Relaxed crystal structures

YTeF (P-6m2), relaxed in r2SCAN+rVV10:
{"group": "P-6m2", "cell": {"a": 4.088, "c": 4.324}, "sites": [["Y", "1a", 0, 0, 0], ["Te", "1d", "1/3", "2/3", 0.5], ["F", "1e", "2/3", "1/3", 0]]}

ThSbF (P-6m2), relaxed in r2SCAN+rVV10:
{"group": "P-6m2", "cell": {"a": 4.266, "c": 4.344}, "sites": [["Th", "1a", 0, 0, 0], ["Sb", "1d", "1/3", "2/3", 0.5], ["F", "1e", "2/3", "1/3", 0]]}

ThSbF (I41md), relaxed in r2SCAN+rVV10:
{"group": "I4_1md", "cell": {"a": 4.306, "c": 14.793}, "sites": [["Sb", "4a", 0, 0, 0], ["Th", "4a", 0, 0, 0.5839], ["F", "4a", 0, 0, 0.4198]]}

La2SbF3 (P-3m1), relaxed in r2SCAN+rVV10:
{"group": "P-3m1", "cell": {"a": 4.264, "c": 7.301}, "sites": [["Sb", "1a", 0, 0, 0], ["La", "2d", "1/3", "2/3", 0.2862], ["F", "2d", "1/3", "2/3", 0.6299], ["F", "1b", 0, 0, 0.5]]}

Th3Sb2F6 (P-62m), relaxed in r2SCAN+rVV10:
{"group": "P-62m", "cell": {"a": 7.83, "c": 4.064}, "sites": [["Th", "3f", 0.3335, 0, 0], ["Sb", "2d", "1/3", "2/3", 0.5], ["F", "3f", 0.7507, 0, 0], ["F", "3g", 0.1966, 0, 0.5]]}

Th7Sb6F10 (P-6), relaxed in r2SCAN:
{"group": "P-6", "cell": {"a": 11.711, "c": 4.203}, "sites": [["Th", "3j", 0.2433, 0.0526, 0], ["Th", "3j", 0.5051, 0.9025, 0], ["Th", "1e", "2/3", "1/3", 0], ["Sb", "3k", 0.2721, 0.8424, 0.5], ["Sb", "3k", 0.4379, 0.304, 0.5], ["F", "3j", 0.822, 0.9623, 0], ["F", "3j", 0.4659, 0.0941, 0], ["F", "1c", "1/3", "2/3", 0], ["F", "3k", 0.1504, 0.0362, 0.5]]}

Th2Te3F2 (R3m), relaxed in r2SCAN:
{"group": "R3m", "cell": {"a": 4.278, "c": 36.682}, "sites": [["Te", "3a", 0, 0, 0], ["Te", "3a", 0, 0, 0.1178], ["Te", "3a", 0, 0, 0.8822], ["Th", "3a", 0, 0, 0.3979], ["Th", "3a", 0, 0, 0.2688], ["F", "3a", 0, 0, 0.7241], ["F", "3a", 0, 0, 0.6093]]}

ThTeF2 (P4/nmm), relaxed in r2SCAN+rVV10:
{"group": "P4/nmm", "origin": 2, "cell": {"a": 4.114, "c": 10.109}, "sites": [["Th", "2c", 0.25, 0.25, 0.2517], ["Te", "2c", 0.25, 0.25, 0.5985], ["F", "4f", 0.75, 0.25, 0.14]]}

ZrTeF2 (P4/nmm), relaxed in r2SCAN:
{"group": "P4/nmm", "origin": 2, "cell": {"a": 5.076, "c": 5.689}, "sites": [["Zr", "2c", 0.25, 0.25, 0.3042], ["Te", "2a", 0.75, 0.25, 0], ["F", "4e", 0, 0, 0.5]]}

La4Sb3F3 (R-3m), relaxed in r2SCAN+rVV10:
{"group": "R-3m", "cell": {"a": 4.406, "c": 45.149}, "sites": [["Sb", "3a", 0, 0, 0], ["Sb", "6c", 0, 0, 0.4207], ["La", "6c", 0, 0, 0.2896], ["La", "6c", 0, 0, 0.1328], ["F", "6c", 0, 0, 0.187], ["F", "3b", 0, 0, 0.5]]}

Ac4Sb3F3 (R-3m), relaxed in r2SCAN:
{"group": "R-3m", "cell": {"a": 4.597, "c": 46.705}, "sites": [["Sb", "3a", 0, 0, 0], ["Sb", "6c", 0, 0, 0.4209], ["Ac", "6c", 0, 0, 0.2895], ["Ac", "6c", 0, 0, 0.1323], ["F", "6c", 0, 0, 0.1866], ["F", "3b", 0, 0, 0.5]]}

Ac6Sb5F3 (P2/c), relaxed in r2SCAN+rVV10:
{"group": "P2/c", "cell": {"a": 23.468, "b": 4.69, "c": 8.047, "beta": 96.61}, "sites": [["Sb", "2e", 0, 0.7492, 0.75], ["Ac", "4g", 0.0859, 0.2492, 0.6131], ["Sb", "4g", 0.1718, 0.7481, 0.4763], ["Ac", "4g", 0.2578, 0.2465, 0.3395], ["Sb", "4g", 0.3435, 0.7429, 0.2027], ["Ac", "4g", 0.4317, 0.2315, 0.0676], ["F", "4g", 0.4611, 0.3057, 0.4088], ["F", "2f", 0.5, 0.1282, 0.75]]}

Ac5Sb4F3 (C2), relaxed in r2SCAN+rVV10:
{"group": "C2", "cell": {"a": 8.071, "b": 4.736, "c": 19.291, "beta": 90.43}, "sites": [["Ac", "2a", 0, 0, 0], ["Ac", "4c", 0.147, 0.5168, 0.5844], ["Ac", "4c", 0.1743, 0.501, 0.2066], ["Sb", "4c", 0.0111, 0.0006, 0.3096], ["Sb", "4c", 0.1631, 0.4995, 0.8967], ["F", "2b", 0, 0.8567, 0.5], ["F", "4c", 0.1615, 0.4068, 0.457]]}

Ac5Sb4F3 (P-1), relaxed in r2SCAN+rVV10:
{"group": "P-1", "cell": {"a": 4.701, "b": 8.185, "c": 19.776, "alpha": 101.58, "beta": 95.62, "gamma": 92.05}, "sites": [["Ac", "2i", 0.0054, 0.1231, 0.4146], ["Ac", "2i", 0.1397, 0.3145, 0.7943], ["Ac", "2i", 0.2483, 0.7509, 0.0003], ["Ac", "2i", 0.3507, 0.1883, 0.2069], ["Ac", "2i", 0.4464, 0.635, 0.4163], ["Sb", "2i", 0.1084, 0.5923, 0.6877], ["Sb", "2i", 0.2012, 0.0301, 0.8962], ["Sb", "2i", 0.3051, 0.4667, 0.1024], ["Sb", "2i", 0.4202, 0.9025, 0.3062], ["F", "2i", 0.0528, 0.1699, 0.5478], ["F", "2i", 0.2413, 0.4187, 0.4785], ["F", "2i", 0.456, 0.8434, 0.5286]]}

Ac5Sb4F3 (P-1), relaxed in r2SCAN+rVV10:
{"group": "P-1", "cell": {"a": 4.701, "b": 8.183, "c": 19.27, "alpha": 89.9, "beta": 89.21, "gamma": 92.05}, "sites": [["Ac", "1d", 0.5, 0, 0], ["Ac", "1c", 0, 0.5, 0], ["Ac", "2i", 0.0481, 0.1662, 0.4146], ["Ac", "2i", 0.9927, 0.167, 0.7942], ["Ac", "2i", 0.4978, 0.3349, 0.2068], ["Ac", "2i", 0.4889, 0.6771, 0.4163], ["Sb", "2i", 0.0138, 0.4984, 0.6878], ["Sb", "2i", 0.0017, 0.8326, 0.8966], ["Sb", "2i", 0.5028, 0.6662, 0.1028], ["Sb", "2i", 0.5172, 0.9999, 0.3063], ["F", "2i", 0.0287, 0.1459, 0.5478], ["F", "2i", 0.2523, 0.4297, 0.4784], ["F", "2i", 0.4417, 0.8289, 0.5287]]}

Ac5Sb4F3 (P-1), relaxed in r2SCAN:
{"group": "P-1", "cell": {"a": 4.732, "b": 8.234, "c": 19.843, "alpha": 101.6, "beta": 95.68, "gamma": 92.14}, "sites": [["Ac", "2i", 0.0064, 0.123, 0.4146], ["Ac", "2i", 0.1396, 0.3144, 0.7943], ["Ac", "2i", 0.2487, 0.7507, 0.0002], ["Ac", "2i", 0.3522, 0.1878, 0.2067], ["Ac", "2i", 0.4504, 0.6337, 0.4161], ["Sb", "2i", 0.106, 0.5926, 0.688], ["Sb", "2i", 0.2003, 0.0303, 0.8963], ["Sb", "2i", 0.3049, 0.4667, 0.1025], ["Sb", "2i", 0.42, 0.9022, 0.3063], ["F", "2i", 0.0592, 0.1677, 0.5472], ["F", "2i", 0.2425, 0.4188, 0.4782], ["F", "2i", 0.4511, 0.8394, 0.5285]]}
